Relaxed point defects in Li3InGeSe5 (Pna21)

Each is one defect in a periodic cell, named by the atoms that it adds and removes. Nearby atoms may have rearranged, and its site needn't be the most stable one. Unless it was free, the lattice is the bulk crystal's, which may come from another functional.

In in place of one Se atom (Ge8In9Li24Se39, charge +3), loosely relaxed in r2SCAN:
80
Lattice="-7.1865 0 6.682 -7.1865 0 -6.682 0 -20.7201 0" pbc="T T T"
Se -6.095 -8.266 -4.403
Se -6.284 -12.683 -4.286
Se -9.839 -18.568 -4.18
Se -6.034 -16.697 -4.162
Se -9.587 -10.563 -4.235
Se -6.263 -20.571 -4.126
Se -9.665 -14.443 -4.123
In -5.446 -2.473 -4.069
Se -9.25 -6.177 -3.989
Li -5.024 -10.594 -3.803
Ge -8.458 -12.457 -3.516
Ge -4.98 -18.664 -3.427
Li -4.841 -14.515 -3.375
In -8.084 -3.88 -3.438
Li -8.528 -16.59 -3.324
Li -8.727 -20.614 -3.246
Li -8.346 -8.566 -3.213
In -4.199 -7.541 -2.839
Li -3.549 -0.152 -2.266
Se -4.457 -9.678 -1.192
Se -8.424 -12.39 -1.09
Se -1.218 -12.434 -1.059
Li -13.212 -4.218 -1.073
Se -4.971 -18.76 -1.018
Se -12.065 -18.717 -1.031
Se -4.683 -2.131 -0.993
Se -1.278 -16.734 -0.859
Se -4.83 -14.46 -0.864
Se -12.022 -14.385 -0.893
Se -1.368 -0.262 -0.909
Se -8.484 -16.739 -0.793
Se -11.884 -10.174 -0.776
Se -8.047 -8.347 -0.699
Se -11.877 -6.299 -0.689
Se -4.838 -6.095 -0.715
Se -8.472 -4.029 -0.748
Se -8.581 -0.241 -0.674
Se -1.36 -4.165 -0.584
Se -12.018 -2.161 -0.348
In -13.185 -16.539 -0.153
In -9.567 -14.494 -0.098
In -2.365 -14.535 -0.052
Li -6.055 -12.323 -0.144
Li -13.238 -12.247 -0.086
Li -2.131 -10.239 -0.056
Ge -13.074 -8.311 -0.117
Li -9.422 -6.364 -0.072
Ge -2.502 -2.12 -0.068
Li -13.344 -20.651 -0.031
Li -2.535 -18.802 0.006
In -6.04 -16.555 -0.013
Ge -5.86 -8.151 -0.008
Ge -9.681 -2.133 0.028
Li -6.093 -0.154 -0.019
Li -9.755 -18.818 0.062
Li -9.465 -10.32 0.069
Li -2.368 -6.426 0.209
Li -6.048 -3.948 0.208
Se -2.566 -2.035 2.341
Se -6.253 -12.408 2.394
Se -5.598 -8.369 2.357
Se -5.916 -20.616 2.497
Se -9.569 -14.44 2.528
Se -9.413 -6.631 2.504
Se -9.82 -2.309 2.487
Se -9.946 -18.886 2.611
Se -6.065 -16.723 2.597
Se -9.614 -10.53 2.57
Se -6.045 -4.065 2.82
Ge -4.842 -18.678 3.233
Li -4.97 -14.426 3.245
Ge -8.434 -12.427 3.21
Li -8.28 -0.12 3.17
Li -8.578 -16.74 3.281
Li -7.978 -8.679 3.286
Li -4.745 -10.614 3.409
In -4.567 -6.205 3.361
In -8.556 -4.456 3.496
Li -4.874 -1.874 3.636
Se -8.063 -8.182 5.781

In in place of one Se atom (Ge8In9Li24Se39, charge +5), relaxed in r2SCAN:
80
Lattice="-7.1865 0 6.682 -7.1865 0 -6.682 0 -20.7201 0" pbc="T T T"
Se -6.209 -8.259 -4.439
Se -6.369 -12.726 -4.346
Se -9.707 -10.657 -4.308
Se -5.996 -16.593 -4.165
Se -6.469 -20.497 -4.105
Se -9.705 -14.508 -4.131
Se -9.465 -6.589 -4.113
Se -9.725 -18.552 -4.022
Li -5.116 -10.635 -3.903
Ge -8.53 -12.504 -3.55
Ge -5.189 -18.621 -3.366
Li -4.861 -14.405 -3.333
In -9.058 -4.274 -3.325
Li -8.855 -20.713 -3.211
Li -8.466 -16.51 -3.219
Li -8.344 -8.889 -3.189
In -4.274 -7.625 -2.867
Li -3.383 -20.345 -1.665
Se -4.526 -1.958 -1.264
Se -4.561 -9.771 -1.239
Se -8.46 -12.39 -1.132
Se -1.262 -12.409 -1.091
Se -12.055 -18.659 -0.997
Se -5.008 -18.608 -0.978
Se -1.307 -16.689 -0.911
Se -12.068 -14.335 -0.913
Se -4.856 -14.343 -0.856
Se -11.941 -10.209 -0.798
Se -8.135 -8.337 -0.773
Li -13.09 -4.189 -0.81
Se -8.43 -4.148 -0.81
Se -8.454 -0.234 -0.756
Se -8.521 -16.706 -0.683
Se -11.919 -6.376 -0.741
Se -4.873 -6.182 -0.741
Se -1.223 -0.173 -0.687
Se -1.279 -4.215 -0.615
In -13.224 -16.472 -0.171
Li -6.089 -12.188 -0.202
Ge -2.365 -2.146 -0.229
In -2.399 -14.482 -0.055
In -9.633 -14.432 -0.078
Li -13.311 -12.241 -0.111
Li -2.216 -10.238 -0.111
Ge -13.144 -8.367 -0.134
Ge -5.95 -8.236 -0.066
Li -13.177 -20.64 -0.017
Li -9.718 -18.851 0.021
In -6.095 -16.363 0.044
Li -9.518 -10.335 0.024
Li -9.514 -6.439 -0.027
Li -5.899 -3.989 0.015
Ge -9.402 -2.146 0.043
Li -6.036 -0.034 -0.008
Li -2.447 -6.476 0.08
Se -11.783 -2.156 0.064
Li -2.497 -18.536 0.228
Se -2.523 -2.09 2.225
Se -6.348 -12.482 2.322
Se -5.804 -8.62 2.287
Se -8.998 -2.235 2.446
Se -5.832 -20.541 2.49
Se -9.651 -14.453 2.535
Se -9.732 -10.588 2.506
Se -9.471 -6.69 2.472
Se -10.235 -19.425 2.587
Se -5.982 -16.674 2.638
In -11.467 -1.224 2.634
Se -5.907 -4.243 2.747
Li -4.972 -14.367 3.246
Ge -8.504 -12.442 3.185
Ge -4.76 -18.615 3.28
Li -8.453 -16.577 3.251
Li -8.127 -8.798 3.254
Li -4.9 -1.936 3.333
Li -4.817 -10.775 3.408
In -4.771 -6.554 3.353
Li -8.034 -20.665 3.49
In -8.387 -4.647 3.472
Se -8.11 -8.179 5.713

In in place of one Se atom (Ge8In9Li24Se39, charge -1), loosely relaxed in r2SCAN:
80
Lattice="-7.1865 0 6.682 -7.1865 0 -6.682 0 -20.7201 0" pbc="T T T"
Se -9.411 -2.119 -4.395
Se -5.942 -20.573 -4.172
Se -9.759 -18.604 -4.188
Se -6.263 -12.231 -4.175
Se -9.451 -6.43 -4.171
Se -5.948 -16.682 -4.102
Se -9.516 -14.407 -4.104
Se -9.822 -10.575 -4.13
Se -5.761 -4.461 -4.119
In -7.47 -8.644 -3.741
In -8.193 -4.252 -3.465
Li -4.716 -2.137 -3.479
Li -8.396 -20.664 -3.392
Ge -4.779 -18.714 -3.446
Li -4.975 -14.329 -3.4
Ge -8.471 -12.341 -3.429
In -4.748 -7.044 -3.373
Li -8.431 -16.636 -3.332
Li -4.807 -10.211 -3.277
Li -10.558 -8.461 -2.174
Se -11.987 -18.715 -1.03
Se -4.82 -18.71 -1.016
Se -8.393 -12.396 -1.008
Se -1.238 -12.344 -0.999
Se -11.809 -6.365 -1.001
Se -4.452 -2.108 -0.911
Se -8.322 -0.172 -0.854
Se -8.416 -16.671 -0.788
Se -1.234 -16.69 -0.821
Se -12.036 -14.394 -0.796
Se -4.817 -14.386 -0.831
Se -11.851 -10.191 -0.829
Se -4.776 -10.183 -0.772
Se -8.101 -8.237 -0.777
Se -1.097 -4.084 -0.79
Se -8.298 -4.022 -0.818
Se -11.699 -2.152 -0.84
Se -1.098 -0.195 -0.828
Se -4.721 -6.303 -0.609
In -5.936 -16.576 -0.054
In -2.341 -14.481 -0.064
Li -13.198 -12.157 -0.059
Li -2.216 -6.383 -0.064
Li -5.821 -4.083 -0.113
Ge -9.489 -2.053 -0.133
Ge -2.259 -2.094 -0.141
Li -9.612 -18.878 -0.012
Li -2.434 -18.904 -0.03
In -13.138 -16.609 -0.049
In -9.569 -14.488 -0.019
Li -6.032 -12.215 -0.028
Li -2.339 -10.145 -0.035
Ge -5.862 -8.268 -0.001
Li -9.44 -6.169 -0.018
Li -12.894 -4.254 0.024
Li -13.051 -0.162 -0.028
Li -5.88 -0.174 -0.049
Li -9.477 -10.29 0.052
Ge -13.088 -8.28 0.206
Se -9.499 -1.996 2.289
Se -5.866 -8.33 2.4
Se -5.921 -3.863 2.413
Se -5.94 -20.551 2.498
Se -9.765 -18.59 2.508
Se -6.292 -12.561 2.465
Se -9.442 -6.304 2.48
Se -5.932 -16.663 2.58
Se -9.654 -14.389 2.605
Se -9.592 -10.474 2.562
In -4.796 -6.025 3.117
Ge -4.776 -18.693 3.218
In -8.376 -4.164 3.248
Li -8.395 -20.632 3.321
Li -8.455 -16.584 3.315
Li -4.841 -14.441 3.341
Ge -8.472 -12.373 3.255
Li -8.257 -8.372 3.342
Li -4.589 -1.871 3.328
Li -5.088 -10.602 3.423
Se -8.068 -8.312 5.8

In in place of one Se atom (Ge8In9Li24Se39, charge -3), loosely relaxed in r2SCAN:
80
Lattice="-7.1865 0 6.682 -7.1865 0 -6.682 0 -20.7201 0" pbc="T T T"
In -5.382 -3.078 -4.922
Se -9.619 -2.18 -4.353
Se -5.909 -8.109 -4.313
Se -6.13 -16.193 -4.198
Se -9.627 -14.379 -4.101
Se -6.26 -12.253 -4.145
Se -9.681 -10.525 -4.094
Se -9.569 -6.501 -4.094
Se -5.989 -0.504 -4.113
Se -9.734 -18.655 -3.999
In -7.908 -4.354 -3.703
Ge -5.21 -18.763 -3.448
Li -4.922 -14.235 -3.356
Ge -8.458 -12.363 -3.427
Li -8.241 -8.519 -3.361
Li -8.458 -16.553 -3.329
Li -4.94 -10.23 -3.275
In -4.934 -5.575 -3.287
Li -8.391 -0.179 -3.313
Li -3.843 -0.61 -2.768
Li -13.012 -3.989 -1.174
Se -8.439 -12.398 -0.991
Se -1.285 -12.426 -0.988
Se -11.607 -1.852 -0.964
Se -12.084 -18.616 -0.895
Se -1.308 -16.722 -0.858
Se -12.012 -14.303 -0.897
Se -8.348 -4.011 -0.856
Se -4.55 -2.236 -0.885
Se -1.285 -0.245 -0.861
Se -4.786 -18.812 -0.797
Se -4.911 -14.479 -0.771
Se -4.765 -10.249 -0.752
Se -8.131 -8.322 -0.815
Se -0.964 -8.285 -0.807
Se -11.973 -6.339 -0.771
Se -8.466 -16.733 -0.743
Se -11.977 -10.17 -0.732
Se -1.201 -4.132 -0.728
Se -8.266 -0.123 -0.717
Se -4.812 -6.411 -0.535
Ge -9.408 -2.051 -0.129
In -5.97 -16.741 0.028
In -13.242 -16.415 -0.008
In -2.436 -14.565 -0.05
In -9.587 -14.522 -0.03
Li -6.065 -12.28 -0.013
Li -13.264 -12.21 0.01
Li -9.536 -10.243 0.014
Ge -5.954 -8.384 0.017
Ge -13.156 -8.29 0.019
Li -9.413 -6.242 -0.03
Ge -2.395 -2.129 -0.014
Li -9.708 -18.92 0.147
Li -2.461 -18.892 0.146
Li -2.349 -10.233 0.054
Li -2.348 -6.376 0.11
Li -5.944 -4.181 0.138
Li -5.851 -0.206 0.098
Li -13.221 -0.097 0.073
Se -9.48 -2.12 2.341
Se -6.082 -8.523 2.44
Se -6.279 -12.506 2.511
Se -9.694 -10.625 2.536
Se -9.566 -6.463 2.495
Se -5.941 -20.573 2.622
Se -9.973 -18.86 2.628
Se -9.608 -14.481 2.613
Se -5.991 -16.724 2.668
Se -5.965 -4.146 2.746
Li -8.332 -20.661 3.247
Li -4.696 -1.937 3.217
Li -8.591 -16.867 3.267
Li -4.918 -14.472 3.279
Ge -8.476 -12.449 3.263
In -4.792 -6.438 3.276
In -8.512 -4.341 3.319
Ge -4.773 -18.71 3.364
Li -4.904 -10.531 3.442
Li -8.435 -8.524 3.37

In in place of one Se atom (Ge8In9Li24Se39, charge +2, atomic moments summing to 0.7 μB), relaxed in r2SCAN:
80
Lattice="-7.1865 0 6.682 -7.1865 0 -6.682 0 -20.7201 0" pbc="T T T"
Se -6.006 -8.355 -4.301
Se -9.63 -1.991 -4.331
Se -6.078 -20.611 -4.171
Se -9.838 -18.644 -4.193
Se -6.047 -3.996 -4.15
Se -9.493 -10.488 -4.059
Se -9.588 -6.312 -4.114
Se -6.13 -16.731 -4.038
Se -9.483 -14.382 -4.042
Ge -8.205 -12.361 -3.483
Ge -4.96 -18.76 -3.407
Li -8.495 -20.634 -3.306
Li -8.58 -16.696 -3.291
In -4.924 -6.124 -3.348
In -8.508 -4.091 -3.334
Li -4.76 -1.89 -3.316
Li -8.349 -8.381 -3.245
Li -4.167 -15.629 -2.973
Li -4.19 -9.505 -2.937
Se -4.904 -18.755 -0.979
Se -12.013 -18.679 -0.988
Se -8.27 -12.413 -1.007
Se -1.399 -12.337 -0.959
Se -4.837 -14.455 -0.854
Se -0.994 -8.268 -0.872
Se -8.461 -16.762 -0.757
Se -1.248 -16.676 -0.806
Se -11.79 -2.144 -0.834
Se -4.612 -2.144 -0.816
Se -8.407 -0.19 -0.781
Se -1.217 -0.208 -0.831
Se -4.807 -10.21 -0.698
Se -8.17 -8.189 -0.737
Se -11.994 -6.37 -0.705
Se -4.816 -6.333 -0.711
Se -8.439 -4.054 -0.714
Se -1.261 -4.06 -0.703
Se -12.013 -10.278 -0.635
Se -12.034 -14.296 -0.517
Li -9.422 -10.286 -0.224
In -9.454 -14.516 -0.096
Ge -9.603 -2.041 -0.074
Ge -2.42 -2.035 -0.072
Li -2.499 -18.896 -0.032
In -13.179 -16.629 0.035
In -5.993 -16.63 0.02
Ge -13.21 -8.303 -0.042
Ge -5.976 -8.307 -0.014
Li -2.325 -6.268 0.026
Li -13.137 -4.098 -0.003
Li -5.948 -4.098 0.035
Li -5.985 -0.174 0.049
Li -13.155 -0.133 -0.035
Li -9.696 -18.92 0.079
In -2.412 -14.56 0.051
Li -5.978 -12.324 0.121
Li -2.38 -10.146 0.137
Li -9.515 -6.221 0.09
In -12.483 -12.005 1.735
Se -9.707 -10.707 2.352
Se -5.943 -8.339 2.403
Se -9.596 -2.006 2.352
Se -6.115 -20.468 2.557
Se -9.95 -18.481 2.557
Se -5.892 -16.603 2.639
Se -9.423 -14.507 2.561
Se -9.638 -6.33 2.608
Se -6.028 -4.02 2.57
Se -6.231 -12.425 2.705
Li -8.311 -8.451 3.236
Li -8.566 -20.547 3.341
Ge -4.831 -18.688 3.257
Ge -8.501 -12.47 3.324
Li -4.738 -10.383 3.332
In -4.857 -6.154 3.334
Li -4.815 -1.819 3.342
Li -8.316 -16.71 3.353
In -8.484 -4.116 3.365
Li -4.785 -14.446 3.477
Li -6.13 -12.287 5.22

In in place of one Se atom (Ge8In9Li24Se39, charge +4, atomic moments summing to 0.6 μB), relaxed in r2SCAN:
80
Lattice="-7.1865 0 6.682 -7.1865 0 -6.682 0 -20.7201 0" pbc="T T T"
Se -6.164 -8.277 -4.407
Se -6.612 -20.291 -4.273
Se -6.332 -12.666 -4.313
Se -9.692 -10.629 -4.27
Se -9.671 -2.057 -4.349
Se -5.963 -16.539 -4.159
Se -9.799 -18.54 -4.097
Se -9.665 -14.494 -4.133
Se -9.474 -6.524 -4.108
In -4.676 -1.511 -4.136
Li -5.075 -10.613 -3.816
Ge -8.507 -12.484 -3.535
Ge -5.168 -18.626 -3.433
Li -8.461 -16.552 -3.279
Li -4.839 -14.385 -3.334
Li -8.846 -20.636 -3.177
Li -8.355 -8.783 -3.222
In -9.024 -4.237 -3.233
In -4.248 -7.591 -2.831
Li -3.428 -20.497 -1.807
Se -4.546 -9.752 -1.204
Se -8.443 -12.401 -1.111
Se -1.264 -12.423 -1.087
Se -4.528 -2.046 -1.124
Se -4.986 -18.667 -1.024
Se -12.028 -18.638 -1.016
Se -1.295 -16.719 -0.896
Se -12.06 -14.347 -0.913
Se -4.852 -14.399 -0.847
Se -11.922 -10.219 -0.792
Se -8.128 -8.307 -0.777
Li -13.064 -4.17 -0.813
Se -8.344 -0.225 -0.756
Se -8.52 -16.729 -0.735
Se -11.924 -6.384 -0.725
Se -4.864 -6.171 -0.705
Se -8.386 -4.15 -0.741
Se -1.25 -0.205 -0.741
Se -1.245 -4.178 -0.596
Se -11.745 -2.068 -0.393
Li -6.073 -12.245 -0.172
Li -13.201 -20.613 -0.098
In -13.211 -16.489 -0.141
In -9.621 -14.468 -0.089
In -2.392 -14.52 -0.062
Li -13.301 -12.25 -0.097
Li -2.219 -10.275 -0.071
Ge -13.133 -8.384 -0.113
Ge -2.4 -2.142 -0.131
Li -9.691 -18.891 0.014
In -6.083 -16.459 0.006
Li -9.494 -10.326 0.007
Ge -5.946 -8.218 -0.04
Li -9.515 -6.427 0.028
Ge -9.413 -2.108 -0.004
Li -5.962 -0.102 0.047
Li -2.464 -18.671 0.149
Li -2.387 -6.413 0.08
Li -5.881 -3.962 0.08
Se -5.813 -8.575 2.319
Se -6.308 -12.487 2.352
Se -9.139 -2.207 2.404
Se -5.863 -20.583 2.54
Se -10.282 -19.481 2.514
Se -9.625 -14.458 2.529
Se -9.697 -10.578 2.497
Se -9.44 -6.644 2.535
Se -6.047 -16.68 2.608
Se -5.914 -4.186 2.767
Li -4.955 -14.416 3.24
Ge -8.479 -12.445 3.182
Ge -4.819 -18.621 3.257
Li -8.509 -16.645 3.257
Li -8.125 -8.769 3.3
Li -8.125 -20.712 3.415
Li -4.817 -10.73 3.408
In -4.78 -6.478 3.353
In -8.418 -4.514 3.47
Li -4.826 -1.892 3.557
Se -8.124 -8.229 5.779

In in place of one Se atom (Ge8In9Li24Se39, charge -2, atomic moments summing to 0.7 μB), relaxed in r2SCAN:
80
Lattice="-7.1865 0 6.682 -7.1865 0 -6.682 0 -20.7201 0" pbc="T T T"
Se -5.906 -8.271 -4.35
In -5.245 -2.905 -4.311
Se -6.114 -16.285 -4.176
Se -6.252 -12.338 -4.156
Se -9.545 -6.442 -4.157
Se -9.616 -14.383 -4.085
Se -9.658 -10.527 -4.124
Se -9.718 -18.615 -4.029
Se -5.942 -0.186 -4.042
In -7.957 -4.24 -3.723
In -4.938 -5.794 -3.515
Ge -5.052 -18.625 -3.431
Ge -8.451 -12.366 -3.43
Li -8.269 -8.493 -3.384
Li -8.451 -0.137 -3.387
Li -8.466 -16.547 -3.294
Li -4.905 -14.292 -3.323
Li -4.894 -10.356 -3.294
Li -3.676 -0.415 -2.684
Li -13.086 -4.172 -1.177
Se -8.443 -12.391 -0.994
Se -1.289 -12.41 -0.991
Se -4.602 -2.245 -1.025
Se -12.102 -18.682 -0.924
Se -12.026 -14.34 -0.869
Se -8.375 -4.036 -0.858
Se -1.344 -0.245 -0.854
Se -4.853 -18.777 -0.83
Se -1.316 -16.713 -0.84
Se -4.906 -14.446 -0.762
Se -11.991 -10.229 -0.802
Se -4.76 -10.217 -0.783
Se -8.161 -8.334 -0.838
Se -0.962 -8.27 -0.848
Se -8.442 -0.176 -0.784
Se -8.475 -16.725 -0.729
Se -11.941 -6.4 -0.74
Se -4.874 -6.346 -0.72
Se -1.25 -4.144 -0.691
Se -11.77 -2.117 -0.637
Ge -5.962 -8.345 -0.077
Ge -9.471 -2.124 -0.071
Ge -2.471 -2.141 -0.051
In -5.99 -16.676 0.038
In -13.234 -16.473 -0.031
In -9.59 -14.509 -0.017
In -2.43 -14.539 -0.032
Li -13.281 -12.241 0.005
Li -6.074 -12.231 -0.002
Li -9.565 -10.264 -0.001
Li -2.343 -10.222 0.024
Ge -13.159 -8.367 -0.032
Li -2.426 -6.383 0.033
Li -9.383 -6.267 -0.024
Li -5.984 -0.208 -0.031
Li -9.729 -18.902 0.142
Li -2.511 -18.856 0.125
Li -5.971 -4.153 0.132
Li -13.256 -0.113 0.1
Se -2.55 -2.147 2.3
Se -6.026 -8.466 2.359
Se -9.36 -2.076 2.395
Se -6.267 -12.524 2.508
Se -9.665 -10.617 2.525
Se -9.514 -6.473 2.503
Se -5.856 -20.601 2.557
Se -9.858 -18.822 2.64
Se -9.601 -14.475 2.62
Se -5.969 -16.719 2.67
Se -5.942 -4.141 2.769
Li -8.198 -20.625 3.284
Ge -4.753 -18.708 3.328
Li -8.527 -16.799 3.288
Li -4.9 -14.47 3.307
Ge -8.461 -12.446 3.261
Li -8.356 -8.561 3.339
In -4.744 -6.428 3.296
In -8.48 -4.344 3.343
Li -4.898 -10.522 3.359
Li -4.739 -1.93 3.483

In in place of one Li atom (Ge8In9Li23Se40, charge +2), loosely relaxed in r2SCAN:
80
Lattice="-7.1865 0 6.682 -7.1865 0 -6.682 0 -20.7201 0" pbc="T T T"
Se -5.96 -8.372 -4.348
Se -9.483 -2.036 -4.324
Se -6.22 -12.5 -4.193
Se -9.618 -10.565 -4.174
Se -5.998 -20.564 -4.104
Se -9.8 -18.606 -4.149
Se -9.559 -14.421 -4.074
Se -9.556 -6.367 -4.147
Se -5.94 -4.057 -4.101
Se -5.996 -16.659 -4.048
Ge -4.785 -18.601 -3.408
Ge -8.409 -12.389 -3.44
Li -4.857 -10.502 -3.351
In -8.401 -4.233 -3.369
Li -8.519 -20.611 -3.324
Li -8.498 -16.59 -3.298
Li -4.847 -14.401 -3.328
Li -8.319 -8.546 -3.345
In -4.828 -6.29 -3.335
Li -4.695 -1.984 -3.317
Se -4.871 -18.719 -1.01
Se -11.958 -18.622 -0.977
Se -1.218 -12.352 -1.008
Se -8.41 -12.345 -1.013
Se -8.427 -16.658 -0.779
Se -1.239 -16.667 -0.794
Se -11.988 -14.364 -0.816
Se -4.816 -14.363 -0.802
Se -11.934 -10.15 -0.831
Se -4.75 -10.142 -0.835
Se -8.152 -8.217 -0.846
Se -0.964 -8.223 -0.841
Se -11.766 -2.12 -0.825
Se -4.533 -2.059 -0.801
Se -8.35 -0.164 -0.802
Se -1.217 -0.148 -0.817
Se -11.993 -6.3 -0.734
Se -4.822 -6.284 -0.722
Se -8.477 -4.053 -0.723
Se -1.196 -4.058 -0.74
In -5.962 -16.517 -0.054
Ge -13.149 -8.332 -0.092
Ge -5.964 -8.324 -0.091
Li -9.549 -18.796 0.022
Li -2.503 -18.732 0.018
In -13.19 -16.438 0.013
In -9.526 -14.434 0.004
In -2.355 -14.435 -0.008
Li -13.229 -12.177 -0.011
Li -6.048 -12.17 -0.007
Li -9.51 -10.217 -0.005
Li -2.326 -10.224 -0.008
Li -9.535 -6.331 0.029
Li -2.341 -6.31 0.002
Li -5.92 -4.093 0.007
Ge -2.359 -2.123 -0.032
Ge -9.486 -2.017 -0.034
In -13.113 -0.051 -0.012
Li -13.122 -4.182 0.071
Li -5.927 -0.112 0.076
Se -5.963 -8.374 2.333
Se -9.534 -2.017 2.362
Se -9.799 -18.595 2.52
Se -6.22 -12.497 2.494
Se -9.618 -10.563 2.512
Se -6.01 -20.568 2.614
Se -5.967 -16.675 2.598
Se -9.563 -14.417 2.617
Se -9.552 -6.363 2.554
Se -5.935 -4.049 2.554
Ge -4.825 -18.675 3.19
Ge -8.407 -12.386 3.248
Li -4.703 -1.919 3.25
Li -8.45 -20.596 3.275
Li -8.452 -16.584 3.349
Li -4.85 -14.42 3.327
Li -4.855 -10.5 3.333
Li -8.316 -8.548 3.343
In -4.835 -6.285 3.326
In -8.398 -4.211 3.284

In in place of one Li atom (Ge8In9Li23Se40, charge +1, atomic moments summing to 0.6 μB), loosely relaxed in r2SCAN:
80
Lattice="-7.1865 0 6.682 -7.1865 0 -6.682 0 -20.7201 0" pbc="T T T"
Se -5.947 -8.369 -4.351
Se -9.503 -2.034 -4.359
Se -6.006 -20.598 -4.227
Se -6.223 -12.465 -4.187
Se -9.618 -10.545 -4.168
Se -9.538 -6.361 -4.156
Se -9.567 -14.399 -4.076
Se -5.924 -4.062 -4.135
Se -9.778 -18.604 -4.045
Se -5.991 -16.622 -4.044
Ge -4.766 -18.636 -3.355
Ge -8.414 -12.379 -3.437
Li -8.309 -8.533 -3.351
In -4.813 -6.278 -3.356
In -8.387 -4.206 -3.393
Li -8.445 -20.642 -3.337
Li -8.45 -16.561 -3.296
Li -4.886 -14.413 -3.324
Li -4.848 -10.492 -3.348
Li -4.728 -1.935 -3.349
Se -1.225 -12.354 -1.008
Se -8.42 -12.347 -1.011
Se -12.002 -18.656 -0.935
Se -11.698 -2.176 -0.893
Se -1.404 -0.107 -0.909
Se -4.852 -18.69 -0.833
Se -1.255 -16.665 -0.784
Se -8.405 -16.644 -0.768
Se -11.996 -14.367 -0.81
Se -4.841 -14.372 -0.782
Se -11.933 -10.158 -0.835
Se -4.746 -10.164 -0.828
Se -8.139 -8.233 -0.845
Se -0.957 -8.226 -0.838
Se -1.206 -4.022 -0.759
Se -4.612 -2.094 -0.809
Se -8.315 -0.182 -0.801
Se -11.986 -6.305 -0.739
Se -4.795 -6.307 -0.734
Se -8.413 -4.095 -0.749
Ge -13.138 -8.334 -0.094
Ge -5.948 -8.335 -0.094
Ge -2.425 -2.09 -0.077
Ge -9.457 -2.046 -0.072
In -13.244 -0.168 -0.096
Li -9.563 -18.81 0.011
In -5.954 -16.54 0.039
In -9.533 -14.457 0.001
In -2.38 -14.447 -0.019
Li -13.229 -12.199 -0.016
Li -6.054 -12.196 -0.015
Li -9.508 -10.229 -0.005
Li -2.319 -10.231 -0.005
Li -9.511 -6.322 0.013
Li -2.311 -6.284 -0.006
Li -13.107 -4.146 0.029
Li -5.915 -4.13 0.002
Li -2.528 -18.692 0.136
In -13.202 -16.458 0.054
Li -5.914 -0.081 0.133
Se -5.948 -8.373 2.332
Se -9.538 -2.024 2.334
Se -9.758 -18.545 2.486
Se -6.23 -12.491 2.493
Se -9.612 -10.544 2.516
Se -9.534 -6.361 2.543
Se -5.935 -4.062 2.542
Se -9.578 -14.402 2.623
Se -5.991 -20.573 2.667
Se -5.955 -16.652 2.682
Li -8.471 -20.558 3.187
Li -4.69 -1.929 3.24
Ge -4.816 -18.668 3.266
Li -4.848 -14.409 3.347
Ge -8.419 -12.386 3.25
Li -4.855 -10.506 3.326
Li -8.305 -8.534 3.341
In -4.815 -6.276 3.318
In -8.402 -4.186 3.276
Li -8.456 -16.591 3.358
